Relaxed point defects in MnFe2Sn3 (Cmmm)

Each is one defect in a periodic cell, named by the atoms that it adds and removes. Nearby atoms may have rearranged, and its site needn't be the most stable one. Unless it was free, the lattice is the bulk crystal's, which may come from another functional.

One interstitial H atom (Fe12HMn6Sn18, net moment 45 μB), relaxed in r2SCAN with the lattice free:
37
Lattice="0 0 9.0298 0 -9.3246 0 7.996 4.6623 -4.5149" pbc="T T T"
Sn 7.973 -3.052 -2.273
Sn 5.31 -1.529 -2.273
Sn 5.31 1.572 -2.273
Sn 7.973 3.094 -2.273
Fe 1.342 -6.966 -0.007
Fe 4.01 -6.966 -0.007
Mn 2.676 -4.641 -0.032
Sn 5.34 -4.641 -0.022
Fe 1.342 -2.316 -0.007
Fe 4.01 -2.316 -0.007
Fe 6.674 -2.31 -0.015
Mn 5.347 0.021 -0.004
Fe 6.674 2.353 -0.015
Sn 2.676 0.021 0.315
Sn 2.676 -6.19 2.242
Sn 2.676 -3.091 2.242
Sn 5.374 -1.568 2.242
H 2.676 0.021 2.242
Sn 5.374 1.611 2.242
Sn 2.676 0.021 4.169
Mn 0.004 -9.303 4.488
Fe 1.342 -6.966 4.491
Fe 4.01 -6.966 4.491
Sn 0.012 -4.641 4.506
Mn 2.676 -4.641 4.516
Sn 5.34 -4.641 4.506
Fe 1.342 -2.316 4.491
Fe 4.01 -2.316 4.491
Fe 6.674 -2.31 4.499
Mn 5.347 0.021 4.488
Fe 6.674 2.353 4.499
Sn 0.041 -7.753 6.757
Sn 2.676 -6.236 6.757
Sn 2.676 -3.045 6.757
Sn 0.041 -1.529 6.757
Mn 0.004 -9.303 9.026
Sn 0.012 -4.641 9.007

One interstitial O atom (Fe24Mn12OSn36, net moment 90.5 μB), relaxed in r2SCAN with the lattice free:
73
Lattice="-10.6633 -0.0075 -0.0434 -5.325 9.3391 -0.0363 -0.0535 0.0207 -13.5698" pbc="T T T"
Fe -4.097 2.323 -13.587
Sn -10.76 4.669 -13.611
Fe -12.069 7.013 -13.616
Fe -9.406 7 -13.616
Sn -13.402 9.345 -13.622
Mn -10.739 9.332 -13.624
Fe -1.404 2.328 -13.543
Mn -2.772 4.68 -13.539
O -4.327 4.07 -12.337
Sn -8.005 3.098 -11.361
Sn -8.02 6.223 -11.361
Sn -5.359 7.733 -11.356
Sn -10.643 1.525 -11.337
Sn -5.38 1.522 -11.312
Sn -13.309 6.261 -11.329
Sn -10.681 7.766 -11.348
Sn -2.628 3.03 -11.249
Fe -9.324 2.31 -9.09
Fe -6.666 2.313 -9.077
Fe -3.997 2.303 -9.053
Mn -13.315 4.644 -9.101
Sn -10.659 4.645 -9.078
Mn -7.991 4.65 -9.092
Sn -5.318 4.637 -9.129
Fe -14.661 6.97 -9.116
Fe -11.985 6.985 -9.074
Fe -9.327 6.981 -9.093
Fe -6.666 6.972 -9.091
Mn -15.991 9.3 -9.124
Sn -13.326 9.312 -9.106
Mn -10.661 9.315 -9.075
Sn -7.995 9.315 -9.074
Fe -11.973 2.292 -9.047
Sn -10.657 1.539 -6.826
Sn -5.339 1.557 -6.8
Sn -7.996 3.083 -6.823
Sn -2.678 3.088 -6.79
Sn -13.337 6.204 -6.841
Sn -7.993 6.212 -6.829
Sn -10.663 7.743 -6.833
Sn -5.335 7.741 -6.817
Fe -9.35 2.312 -4.574
Fe -6.678 2.315 -4.553
Sn -10.675 4.648 -4.583
Mn -8.008 4.651 -4.566
Fe -12.005 6.984 -4.587
Fe -9.341 6.985 -4.579
Fe -6.673 6.986 -4.564
Sn -13.338 9.318 -4.586
Mn -10.672 9.315 -4.587
Sn -8.007 9.321 -4.574
Mn -5.342 9.329 -4.571
Fe -4.011 2.317 -4.535
Fe -1.348 2.32 -4.533
Sn -5.344 4.652 -4.496
Mn -2.675 4.652 -4.521
Fe -4.005 6.987 -4.547
Sn -5.355 1.531 -2.295
Sn -10.701 1.557 -2.31
Sn -8.055 3.074 -2.318
Sn -2.684 3.087 -2.262
Sn -13.327 6.221 -2.328
Sn -8.035 6.232 -2.313
Sn -10.682 7.748 -2.319
Sn -5.36 7.788 -2.316
Sn -5.438 4.699 -0.401
Fe -6.733 2.304 -0.074
Fe -4.029 7.032 -0.066
Mn -0.03 0.003 -0.007
Fe -9.37 2.317 -0.045
Mn -8.056 4.647 -0.045
Fe -6.69 7.012 -0.047
Sn -8.015 9.32 -0.05

One interstitial F atom (FFe24Mn12Sn36, net moment 89 μB), relaxed in r2SCAN with the lattice free:
73
Lattice="10.646 0 0.0007 -5.3231 -9.3155 -0.0001 0.0009 -0.0003 -13.571" pbc="T T T"
Sn 0.018 -4.69 -13.493
Sn 0.019 -7.781 -11.324
Sn 5.341 -7.785 -11.323
Sn -2.648 -6.257 -11.324
Sn 2.686 -6.257 -11.323
F 0.019 -4.691 -11.324
Sn 2.686 -3.124 -11.324
Sn 7.998 -3.124 -11.323
Sn 0.019 -1.6 -11.324
Sn 5.342 -1.596 -11.323
Sn 0.018 -4.69 -9.156
Fe -3.977 -7.022 -9.058
Fe -1.319 -7.03 -9.052
Fe 1.355 -7.03 -9.051
Fe 4.013 -7.022 -9.057
Mn -2.655 -4.691 -9.051
Mn 2.692 -4.691 -9.05
Sn 5.341 -4.69 -9.06
Fe -1.319 -2.351 -9.052
Fe 1.356 -2.351 -9.052
Fe 4.013 -2.359 -9.057
Fe 6.67 -2.359 -9.057
Mn 0.018 -0.031 -9.06
Sn 2.68 -0.033 -9.063
Mn 5.342 -0.034 -9.06
Sn 8.003 -0.033 -9.062
Sn 0.018 -7.78 -6.8
Sn 5.341 -7.785 -6.796
Sn -2.642 -6.257 -6.799
Sn 2.679 -6.256 -6.798
Sn 2.679 -3.124 -6.799
Sn 8.004 -3.124 -6.798
Sn 0.018 -1.601 -6.8
Sn 5.341 -1.596 -6.796
Fe -3.973 -7.019 -4.538
Fe -1.312 -7.019 -4.538
Fe 1.348 -7.019 -4.538
Fe 4.009 -7.018 -4.538
Mn -2.643 -4.69 -4.539
Sn 0.018 -4.69 -4.539
Mn 2.679 -4.69 -4.538
Sn 5.341 -4.69 -4.538
Fe -1.312 -2.361 -4.538
Fe 1.348 -2.361 -4.538
Fe 4.009 -2.362 -4.538
Fe 6.673 -2.362 -4.538
Mn 0.018 -0.036 -4.538
Sn 2.679 -0.033 -4.538
Mn 5.341 -0.029 -4.538
Sn 8.002 -0.033 -4.538
Sn 0.018 -7.78 -2.277
Sn 5.341 -7.785 -2.28
Sn -2.643 -6.257 -2.278
Sn 2.679 -6.256 -2.278
Sn 2.678 -3.124 -2.278
Sn 8.003 -3.124 -2.278
Sn 0.018 -1.6 -2.277
Sn 5.341 -1.596 -2.28
Fe -3.977 -7.022 -0.019
Fe -1.319 -7.03 -0.025
Fe 1.355 -7.03 -0.025
Fe 4.013 -7.021 -0.018
Mn -2.656 -4.69 -0.026
Mn 2.692 -4.69 -0.026
Sn 5.341 -4.69 -0.016
Fe -1.319 -2.351 -0.026
Fe 1.355 -2.351 -0.025
Fe 4.013 -2.359 -0.019
Fe 6.669 -2.359 -0.018
Mn 0.018 -0.031 -0.017
Sn 2.679 -0.033 -0.014
Mn 5.341 -0.034 -0.016
Sn 8.002 -0.033 -0.013

One interstitial N atom (Fe24Mn12NSn36, net moment 91.9 μB), relaxed in r2SCAN with the lattice free:
73
Lattice="10.6916 0 0 -5.3458 -9.3581 -0.018 0 -0.0261 -13.7035" pbc="T T T"
N -2.671 -6.397 -12.949
Sn 0.007 -7.794 -11.449
Sn 5.342 -7.794 -11.449
Sn 2.675 -6.276 -11.438
Sn 2.675 -3.136 -11.445
Sn 8.02 -3.129 -11.408
Sn 0 -1.604 -11.426
Sn 5.349 -1.604 -11.426
Sn -2.671 -6.175 -10.973
Sn 2.675 -9.368 -9.185
Mn 2.675 -4.686 -9.16
Fe 1.352 -2.35 -9.156
Fe 3.997 -2.35 -9.156
Sn -2.671 -9.355 -9.127
Fe -1.243 -7.068 -9.078
Fe 6.592 -7.068 -9.078
Fe 1.354 -7.029 -9.147
Fe 3.995 -7.029 -9.147
Sn 0.006 -4.68 -9.081
Sn 5.343 -4.68 -9.081
Fe 6.676 -2.331 -9.126
Fe 9.365 -2.331 -9.126
Mn 5.351 -0.019 -9.145
Mn 10.689 -0.019 -9.145
Mn 8.02 -4.583 -9.006
Sn 0.035 -7.818 -6.866
Sn 5.314 -7.818 -6.866
Sn -2.671 -6.273 -6.869
Sn 2.675 -6.254 -6.874
Sn 2.675 -3.116 -6.87
Sn 0.015 -1.581 -6.861
Sn 5.334 -1.581 -6.861
Sn 8.02 -3.047 -6.835
Fe -1.324 -7.037 -4.641
Fe 1.346 -7.028 -4.609
Fe 4.003 -7.028 -4.609
Fe 6.673 -7.037 -4.641
Sn 0 -4.694 -4.61
Mn 2.675 -4.69 -4.597
Sn 5.349 -4.694 -4.61
Mn 8.02 -4.677 -4.623
Fe 1.337 -2.351 -4.588
Fe 4.012 -2.351 -4.588
Fe -1.327 -2.349 -4.586
Fe 6.676 -2.349 -4.586
Mn 0.003 -0.02 -4.589
Sn 2.675 -0.01 -4.59
Mn 5.346 -0.02 -4.589
Sn 8.02 -0.015 -4.595
Sn 0.05 -7.825 -2.366
Sn 5.299 -7.825 -2.366
Sn -2.671 -6.287 -2.431
Sn 2.675 -6.253 -2.325
Sn 2.675 -3.118 -2.321
Sn 8.02 -3.097 -2.335
Sn -0.001 -1.596 -2.31
Sn 5.35 -1.596 -2.31
Fe -1.227 -7.078 -0.218
Fe 6.576 -7.078 -0.218
Mn -2.671 -4.709 -0.16
Sn 0.023 -4.674 -0.076
Sn 5.326 -4.674 -0.076
Sn 2.675 -0.045 -0.13
Fe 1.356 -7.021 -0.038
Fe 3.993 -7.021 -0.038
Mn 2.675 -4.679 -0.032
Fe 1.344 -2.36 -0.023
Fe 4.006 -2.36 -0.023
Fe -1.335 -2.349 -0.015
Fe 6.684 -2.349 -0.015
Mn -0.004 -0.035 -0.006
Mn 5.353 -0.035 -0.006
Sn 8.02 -0.008 -0.022

One interstitial C atom (CFe24Mn12Sn36, net moment 89.9 μB), relaxed in r2SCAN with the lattice free:
73
Lattice="10.6938 0 0 -5.3469 -9.3182 -0.0412 0 -0.0598 -13.6959" pbc="T T T"
C -2.672 -6.658 -12.963
Sn -0.002 -7.77 -11.481
Sn 5.352 -7.77 -11.481
Sn 2.675 -6.273 -11.454
Sn 2.675 -3.142 -11.447
Sn 8.022 -3.106 -11.403
Sn 0.007 -1.618 -11.43
Sn 5.343 -1.618 -11.43
Sn -2.672 -6.089 -10.998
Sn -2.672 -9.322 -9.175
Mn 0.002 -9.343 -9.198
Sn 2.675 -9.335 -9.198
Mn 5.348 -9.343 -9.198
Fe 1.35 -7.01 -9.167
Fe 4 -7.01 -9.167
Mn 2.675 -4.681 -9.167
Fe 1.352 -2.351 -9.158
Fe 3.998 -2.351 -9.158
Fe -1.253 -7.039 -9.095
Fe 6.603 -7.039 -9.095
Sn 0.006 -4.67 -9.085
Sn 5.344 -4.67 -9.085
Fe 6.675 -2.329 -9.126
Fe 9.369 -2.329 -9.126
Mn 8.022 -4.577 -8.974
Sn 0.029 -7.795 -6.887
Sn 5.321 -7.795 -6.887
Sn -2.672 -6.267 -6.865
Sn 2.675 -6.245 -6.89
Sn 2.675 -3.109 -6.88
Sn 0.015 -1.583 -6.863
Sn 5.335 -1.583 -6.863
Sn 8.022 -3.038 -6.823
Fe -4.016 -7.023 -4.648
Fe -1.327 -7.023 -4.648
Fe 1.347 -7.011 -4.633
Fe 4.003 -7.011 -4.633
Mn -2.672 -4.677 -4.613
Sn 0.001 -4.688 -4.619
Mn 2.675 -4.677 -4.613
Sn 5.349 -4.688 -4.619
Fe -1.33 -2.356 -4.578
Fe 1.337 -2.355 -4.595
Fe 4.014 -2.355 -4.595
Fe 6.68 -2.356 -4.578
Mn 0.001 -0.036 -4.59
Sn 2.675 -0.025 -4.574
Mn 5.349 -0.036 -4.59
Sn 8.022 -0.029 -4.586
Sn 0.05 -7.803 -2.397
Sn 5.3 -7.803 -2.397
Sn -2.672 -6.274 -2.413
Sn 2.675 -6.236 -2.351
Sn 2.675 -3.105 -2.328
Sn 8.022 -3.135 -2.314
Sn -0.011 -1.607 -2.312
Sn 5.361 -1.607 -2.312
Sn -2.672 -9.308 -0.193
Fe -1.193 -7.033 -0.244
Fe 6.543 -7.033 -0.244
Fe 1.371 -6.998 -0.068
Fe 3.979 -6.998 -0.068
Mn -2.672 -4.76 -0.055
Sn 0.016 -4.67 -0.077
Sn 5.334 -4.67 -0.077
Mn 2.675 -4.651 -0.045
Fe -1.344 -2.367 -0.016
Fe 6.694 -2.367 -0.016
Fe 1.344 -2.338 -0.029
Fe 4.006 -2.338 -0.029
Mn -0.008 -0.029 -0.021
Mn 5.358 -0.029 -0.021
Sn 8.022 -0.027 -0.022

One interstitial Li atom (Fe24LiMn12Sn36, net moment 90.5 μB), relaxed in r2SCAN with the lattice free:
73
Lattice="10.6517 0 0 -5.3258 -9.3217 0 0 0 -13.5647" pbc="T T T"
Mn -5.287 -9.305 -13.555
Mn -0.019 -9.305 -13.555
Fe -3.964 -6.991 -13.56
Fe -1.342 -6.991 -13.56
Fe 1.362 -2.296 -13.56
Fe 3.984 -2.296 -13.56
Sn 2.673 -9.305 -13.527
Fe 1.344 -6.971 -13.546
Fe 4.001 -6.971 -13.546
Mn 2.673 -4.658 -13.545
Sn 0.01 -4.644 -13.531
Sn 5.336 -4.644 -13.531
Mn 7.998 -4.629 -13.545
Fe 6.67 -2.316 -13.546
Fe 9.327 -2.316 -13.546
Li -2.653 -9.305 -11.662
Sn 0.015 -7.728 -11.294
Sn 5.33 -7.728 -11.294
Sn -2.653 -6.197 -11.292
Sn 2.673 -6.214 -11.284
Sn 2.673 -3.09 -11.292
Sn 7.998 -3.074 -11.284
Sn 0.004 -1.559 -11.294
Sn 5.341 -1.559 -11.294
Mn -5.309 -9.305 -9.034
Mn 0.003 -9.305 -9.034
Sn 2.673 -9.305 -9.03
Fe -3.98 -6.975 -9.026
Fe -1.326 -6.975 -9.026
Fe 1.335 -6.978 -9.028
Fe 4.01 -6.978 -9.028
Mn -2.653 -4.648 -9.024
Sn 0.01 -4.644 -9.027
Mn 2.673 -4.64 -9.024
Sn 5.336 -4.644 -9.027
Fe -1.316 -2.31 -9.028
Fe 1.346 -2.313 -9.026
Fe 4 -2.313 -9.026
Fe 6.661 -2.31 -9.028
Sn -2.653 -9.305 -8.774
Sn 0.006 -7.741 -6.759
Sn 5.339 -7.741 -6.759
Sn -2.653 -6.213 -6.756
Sn 2.673 -6.215 -6.775
Sn 2.673 -3.074 -6.756
Sn 7.998 -3.072 -6.775
Sn 0.013 -1.547 -6.759
Sn 5.332 -1.547 -6.759
Mn 0.013 -9.305 -4.502
Sn 2.673 -9.305 -4.529
Mn 5.332 -9.305 -4.502
Fe -1.322 -6.968 -4.499
Fe 1.348 -6.97 -4.516
Fe 3.997 -6.97 -4.516
Fe 6.667 -6.968 -4.499
Mn 2.673 -4.659 -4.519
Sn 0.01 -4.644 -4.527
Sn 5.336 -4.644 -4.527
Mn 7.998 -4.629 -4.519
Fe 1.341 -2.32 -4.499
Fe 4.004 -2.32 -4.499
Fe 6.674 -2.318 -4.516
Fe 9.323 -2.318 -4.516
Sn -2.653 -9.305 -4.194
Sn 0.044 -7.719 -2.255
Sn 5.301 -7.719 -2.255
Sn -2.653 -6.166 -2.256
Sn 2.673 -3.121 -2.256
Sn -0.025 -1.569 -2.255
Sn 5.37 -1.569 -2.255
Sn 2.673 -6.211 -2.247
Sn 7.998 -3.076 -2.247
Sn -2.653 -9.305 -0.768

One interstitial Al atom (AlFe24Mn12Sn36, net moment 90 μB), relaxed in r2SCAN with the lattice free:
73
Lattice="10.6452 0 0 -5.3226 -9.3185 0 0 0 -13.5927" pbc="T T T"
Mn -5.258 -9.312 -13.568
Mn -0.09 -9.312 -13.568
Sn 2.649 -9.312 -13.575
Fe -3.964 -7.044 -13.566
Fe -1.384 -7.044 -13.566
Fe 1.319 -6.98 -13.573
Fe 3.978 -6.98 -13.573
Sn -0.013 -4.653 -13.568
Mn 2.649 -4.663 -13.57
Sn 5.31 -4.653 -13.568
Mn 7.971 -4.643 -13.57
Fe 1.359 -2.261 -13.566
Fe 3.939 -2.261 -13.566
Fe 6.642 -2.326 -13.573
Fe 9.301 -2.326 -13.573
Al -2.674 -9.312 -12.271
Sn 0.007 -7.737 -11.305
Sn 5.291 -7.737 -11.305
Sn -2.674 -6.191 -11.301
Sn 2.649 -6.223 -11.309
Sn 2.649 -3.115 -11.301
Sn 7.971 -3.083 -11.309
Sn -0.032 -1.569 -11.304
Sn 5.33 -1.569 -11.304
Sn -2.674 -9.312 -9.311
Mn -0.007 -9.312 -9.039
Sn 2.649 -9.312 -9.022
Mn 5.304 -9.312 -9.039
Fe -1.342 -6.971 -9.045
Fe 1.319 -6.982 -9.034
Fe 3.978 -6.982 -9.034
Fe 6.64 -6.971 -9.045
Sn -0.013 -4.653 -9.024
Mn 2.649 -4.66 -9.032
Sn 5.31 -4.653 -9.024
Mn 7.971 -4.646 -9.032
Fe 1.317 -2.335 -9.045
Fe 3.98 -2.335 -9.045
Fe 6.642 -2.324 -9.034
Fe 9.301 -2.324 -9.034
Sn -0.03 -7.756 -6.778
Sn 5.328 -7.756 -6.778
Sn -2.674 -6.238 -6.78
Sn 2.649 -6.225 -6.785
Sn 2.649 -3.067 -6.78
Sn 7.971 -3.081 -6.785
Sn 0.005 -1.55 -6.778
Sn 5.292 -1.55 -6.778
Mn -0.001 -9.312 -4.515
Sn 2.649 -9.312 -4.54
Mn 5.298 -9.312 -4.515
Fe -1.337 -6.964 -4.517
Fe 1.325 -6.977 -4.536
Fe 3.972 -6.977 -4.536
Fe 6.634 -6.964 -4.517
Sn -0.013 -4.653 -4.543
Mn 2.649 -4.662 -4.541
Sn 5.31 -4.653 -4.543
Mn 7.971 -4.643 -4.541
Fe 1.312 -2.342 -4.517
Fe 3.986 -2.342 -4.517
Fe 6.648 -2.329 -4.536
Fe 9.295 -2.329 -4.536
Sn -2.674 -9.312 -4.24
Sn 0.042 -7.715 -2.262
Sn 5.255 -7.715 -2.262
Sn -2.674 -6.16 -2.265
Sn 2.649 -6.213 -2.253
Sn 2.649 -3.146 -2.265
Sn 7.971 -3.093 -2.253
Sn -0.068 -1.59 -2.262
Sn 5.365 -1.59 -2.262
Sn -2.674 -9.312 -1.291

One interstitial P atom (Fe24Mn12PSn36, net moment 90.7 μB), relaxed in r2SCAN with the lattice free:
73
Lattice="10.6488 0 0 -5.3244 -9.3496 0.032 0 0.0453 -13.5758" pbc="T T T"
Fe 3.996 -2.287 -13.551
Fe 6.656 -2.287 -13.551
Sn -2.653 -9.283 -13.521
Sn 2.656 -9.283 -13.521
Mn 5.326 -9.275 -13.537
Fe 3.997 -6.957 -13.523
Fe 6.655 -6.957 -13.523
Fe -1.293 -6.912 -13.489
Fe 1.296 -6.912 -13.489
Mn -2.566 -4.629 -13.526
Mn 2.57 -4.629 -13.526
Sn 5.326 -4.623 -13.537
Mn 5.326 0.032 -13.541
P 0.002 -5.171 -12.342
Sn 5.326 -7.781 -11.258
Sn 2.667 -3.071 -11.281
Sn 7.985 -3.071 -11.281
Sn 5.326 -1.595 -11.282
Sn 0.002 -1.546 -11.307
Sn 0.002 -7.865 -11.217
Sn -2.715 -6.251 -11.243
Sn 2.719 -6.251 -11.243
Sn 0.002 -4.696 -9.324
Fe -3.998 -7.019 -8.985
Fe -1.337 -7.025 -9.008
Fe 1.34 -7.025 -9.008
Fe 4.001 -7.019 -8.985
Mn -2.662 -4.671 -9.023
Mn 2.665 -4.671 -9.023
Sn 5.326 -4.675 -8.999
Fe -1.321 -2.34 -9.04
Fe 1.324 -2.34 -9.04
Fe 3.993 -2.34 -9.016
Fe 6.659 -2.34 -9.016
Mn 0.002 -0.002 -9.026
Sn 2.661 -0.006 -9.007
Mn 5.326 -0.021 -8.991
Sn 7.991 -0.006 -9.007
Sn -2.638 -6.229 -6.751
Sn 2.641 -6.229 -6.751
Sn 2.64 -3.12 -6.764
Sn 8.012 -3.12 -6.764
Sn 0.002 -1.599 -6.773
Sn 5.326 -1.584 -6.768
Sn 0.002 -7.752 -6.742
Sn 5.326 -7.772 -6.75
Mn 5.326 -9.328 -4.518
Fe -3.996 -7.009 -4.504
Fe -1.333 -7.021 -4.478
Fe 1.337 -7.021 -4.478
Fe 3.999 -7.009 -4.504
Mn 2.673 -4.671 -4.491
Sn 5.326 -4.668 -4.514
Mn 7.979 -4.671 -4.491
Fe 1.337 -2.322 -4.502
Fe 4.003 -2.326 -4.528
Fe 6.65 -2.326 -4.528
Fe 9.315 -2.322 -4.502
Sn 2.664 0.005 -4.533
Mn 5.326 0 -4.529
Sn 7.988 0.005 -4.533
Sn 0.002 -4.671 -4.258
Sn 2.735 -3.065 -2.256
Sn 7.917 -3.065 -2.256
Sn 0.002 -1.47 -2.277
Sn 0.002 -7.813 -2.213
Sn 5.326 -7.754 -2.223
Sn -2.699 -6.264 -2.229
Sn 2.702 -6.264 -2.229
Sn 5.326 -1.546 -2.245
Sn 0.002 -4.546 -1.213
Fe -1.317 -2.33 -0.006
Fe 1.32 -2.33 -0.006
